Tetragonal Cr13CoIr2 from first principles

Cr13CoIr2 was modelled from Fe13Ir3 (P4/mmm; itself a constructed crystal) by replacing 33.3% of the Ir by Co in an ordered pattern, then replacing Fe by Cr.

PBEsol: plane-wave DFT, gave the structure
MACE-MPA-0: machine-learned potential, relaxed for itself

Computing times, on virtual CPUs of a shared AMD EPYC server
Method | k-points | One run
PBEsol | 6×6×6 | 2.9 min on 1 CPU
r2SCAN | 6×6×6 | 2 min on 2 CPUs
MACE-MPA-0 | n/a | under 1 s on 1 CPU
PBEsol+DMFT (w2dynamics) | 6×6×6 | not given
One run is the wall time to compute the 16-atom cell from scratch, at fixed geometry with those k-points, plus any analysis of its bands, orbitals and charges, which differs between methods. DMFT's k-points and times are for primitive cells, which can have fewer atoms, and one run covers its bands and all the iterations of its loop.

The spins were started parallel, and another order may lie lower.

{"space_group": "P4/mmm (No. 123)", "abc_angstrom": [5.727, 5.727, 5.701], "angles": [90, 90, 90], "sites": [["Cr", "1a", 0, 0, 0], ["Cr", "2e", 0, 0.5, 0.5], ["Cr", "2f", 0, 0.5, 0], ["Cr", "8r", 0.2395, 0.2395, 0.2468], ["Co", "1b", 0, 0, 0.5], ["Ir", "1c", 0.5, 0.5, 0], ["Ir", "1d", 0.5, 0.5, 0.5]]}

Property | Method and value
Formation energy (eV/atom) | MACE-MPA-0 gives 0.063
Volume per atom (Å³) | MACE-MPA-0 gives 12.12
Bulk modulus (GPa) | MACE-MPA-0 gives 176

The hybrid HSE06 in a DFT program has no result, as its electronic state failed the program's own checks. The hybrid HSE03 in a DFT program has no result, as its electronic state failed the program's own checks. Dynamical mean-field theory (PBEsol+DMFT in w2dynamics; U = 7.3 eV and J = 0.88 eV on Co d; U = 4.5 eV and J = 0.7 eV on Cr d) describes the paramagnet at 600 K. Such results depend on U and J. The paramagnet is a metal whose carriers scatter off the localised d electrons of Co, so no mass enhancement is given. It has unscreened d moments of up to 1.1 μB.

At 0 K, PBEsol finds no imaginary vibration at the zone centre. In PBEsol it is unstable against its elements.